Relaxed structures: Al0.25Ga0.75As0.75P0.25/Al0.9375Ga0.0625As on AlAs0.8125P0.1875(110)

Each layer is strained to the substrate's lattice, and an alloy is one quasirandom cell.

Bulk Al0.25Ga0.75As0.75P0.25, strained in its (110) plane (4 Al, 12 As, 12 Ga and 4 P atoms), relaxed in r2SCAN+rVV10:
32
Lattice="7.9592 0 0 0 11.256 0 0 0 7.9006" pbc="T T T"
Ga 0 0.037 1.03
P 1.972 4.221 1.005
P 5.984 4.224 1.005
Al 3.974 5.535 0.999
Ga 0.002 5.587 1.028
As 1.976 9.853 1.002
As 5.984 9.852 1.003
Ga 3.98 11.246 0.998
P 0 1.433 2.947
As 3.979 1.436 2.948
Ga 1.944 2.809 2.919
Ga 6.014 2.81 2.919
P 0 7.014 2.945
As 3.981 7.016 2.943
Ga 1.948 8.394 2.956
Al 6.014 8.395 2.956
Ga 3.98 0.013 4.929
Ga 0.001 0.058 4.891
As 1.973 4.219 4.925
As 5.987 4.223 4.925
Ga 3.977 5.611 4.928
Al 0.004 5.661 4.892
As 1.975 9.855 4.923
As 5.986 9.856 4.922
As 0.001 1.432 6.925
As 3.979 1.434 6.93
As 3.982 7.011 6.934
As 7.955 7.013 6.926
Ga 1.981 8.436 6.919
Al 5.976 8.445 6.919
Ga 1.98 2.856 6.96
Ga 5.979 2.856 6.96

Bulk Al0.9375Ga0.0625As, strained in its (110) plane (Al0.9375Ga0.0625As), relaxed in r2SCAN+rVV10:
{"group": "Pmm2", "cell": {"a": 7.959, "b": 8.043, "c": 11.256}, "sites": [["Al", "1a", 0, 0, 0.7496], ["Al", "1b", 0, 0.5, 0.2499], ["Al", "1b", 0, 0.5, 0.7497], ["Al", "1c", 0.5, 0, 0.2493], ["Al", "1c", 0.5, 0, 0.7496], ["Al", "1d", 0.5, 0.5, 0.2496], ["Al", "1d", 0.5, 0.5, 0.7496], ["Al", "4i", 0.2498, 0.2501, 0.4996], ["Al", "4i", 0.2501, 0.2498, 0.9997], ["As", "2e", 0.25, 0, 0.8754], ["As", "2e", 0.2504, 0, 0.3755], ["As", "2f", 0.2499, 0.5, 0.8755], ["As", "2f", 0.25, 0.5, 0.3754], ["As", "2g", 0, 0.25, 0.6254], ["As", "2g", 0, 0.2503, 0.1252], ["As", "2h", 0.5, 0.2499, 0.6253], ["As", "2h", 0.5, 0.25, 0.1254], ["Ga", "1a", 0, 0, 0.2496]]}

A superlattice of the two layers (38 Al, 56 As, 26 Ga and 8 P atoms), relaxed in r2SCAN:
128
Lattice="7.9592 0 0 0 11.256 0 0 0 31.8869" pbc="T T T"
Ga 7.957 0.034 1.017
P 1.972 4.22 0.985
P 5.986 4.221 0.988
Al 3.978 5.531 0.983
Ga -0.001 5.587 1.016
As 1.97 9.845 0.971
As 5.985 9.841 0.973
Ga 3.979 11.234 0.973
P -0.001 1.427 2.934
As 3.98 1.428 2.924
Ga 1.945 2.805 2.9
Ga 6.014 2.807 2.902
P -0.001 7.012 2.932
As 3.981 7.014 2.922
Ga 1.947 8.391 2.935
Al 6.014 8.39 2.934
Ga 3.98 0.008 4.909
Ga 0.001 0.053 4.879
As 1.973 4.214 4.907
As 5.987 4.217 4.908
Ga 3.977 5.607 4.908
Al 0.003 5.656 4.877
As 1.975 9.848 4.906
As 5.986 9.85 4.902
As 0.001 1.426 6.912
As 3.979 1.426 6.914
Ga 1.981 2.851 6.944
Ga 5.978 2.851 6.944
As 3.983 7.006 6.916
As 7.954 7.008 6.91
Ga 1.981 8.43 6.904
Al 5.976 8.44 6.902
Ga 0 0.031 8.919
P 1.974 4.218 8.887
P 5.982 4.22 8.887
Al 3.975 5.534 8.886
Ga 0.001 5.582 8.914
As 1.976 9.844 8.892
As 5.984 9.844 8.893
Ga 3.98 11.24 8.887
P 0 1.434 10.83
As 3.979 1.434 10.837
Ga 1.945 2.811 10.803
Ga 6.014 2.811 10.803
As 3.983 7.007 10.836
P 7.958 7.006 10.834
Ga 1.947 8.383 10.848
Al 6.014 8.388 10.849
Ga 3.981 0 12.812
Ga 0.001 0.054 12.769
As 1.97 4.22 12.81
As 5.991 4.223 12.809
Ga 3.977 5.607 12.828
Al 0.004 5.667 12.789
As 1.973 9.853 12.809
As 5.989 9.852 12.811
As 0.001 1.403 14.812
As 3.98 1.404 14.819
Ga 1.987 2.823 14.817
Ga 5.973 2.823 14.814
As 3.984 7.043 14.817
As 7.956 7.041 14.814
Ga 1.987 8.461 14.822
Al 5.975 8.466 14.825
Al 0 0.004 16.822
Al 3.98 0.012 16.83
As 1.992 4.224 16.828
As 5.968 4.225 16.825
Al 0.001 5.636 16.818
Al 3.978 5.642 16.822
As 1.992 9.853 16.836
As 5.967 9.852 16.838
As 0 1.407 18.831
As 3.979 1.409 18.839
Al 1.99 2.822 18.836
Al 5.969 2.822 18.833
As 0 7.032 18.832
As 3.98 7.033 18.837
Al 1.99 8.447 18.838
Al 5.969 8.447 18.841
Al 0.001 0.01 20.845
Al 3.979 0.008 20.848
As 1.989 4.222 20.847
As 5.97 4.22 20.844
Al 3.981 5.635 20.845
Al 7.958 5.636 20.843
As 1.989 9.85 20.845
As 5.97 9.852 20.844
As 0 1.408 22.854
As 3.979 1.409 22.854
Al 1.989 2.824 22.857
Al 5.97 2.823 22.856
As 0.004 7.032 22.854
As 3.976 7.032 22.853
Al 1.989 8.453 22.853
Ga 5.97 8.45 22.853
Al 0.001 0.009 24.863
Al 3.979 0.007 24.86
As 1.989 4.22 24.868
As 5.97 4.218 24.869
Al 3.981 5.635 24.863
Al 7.958 5.637 24.866
As 1.989 9.85 24.861
As 5.97 9.852 24.863
As 3.98 1.403 26.872
As 7.958 1.401 26.879
Al 1.989 2.818 26.879
Al 5.969 2.817 26.879
As 0 7.037 26.873
As 3.979 7.039 26.866
Al 1.99 8.454 26.87
Al 5.969 8.451 26.869
Al 0 0.01 28.898
Al 3.979 0.018 28.891
As 1.992 4.219 28.889
As 5.966 4.217 28.888
Al 3.98 5.636 28.869
Al 7.957 5.626 28.874
As 1.991 9.849 28.883
As 5.967 9.85 28.878
As 0 1.435 30.897
As 3.979 1.438 30.892
Al 1.983 2.856 30.928
Al 5.975 2.856 30.93
As 0.004 7.002 30.892
As 3.976 6.999 30.895
Al 1.988 8.426 30.874
Ga 5.973 8.423 30.873
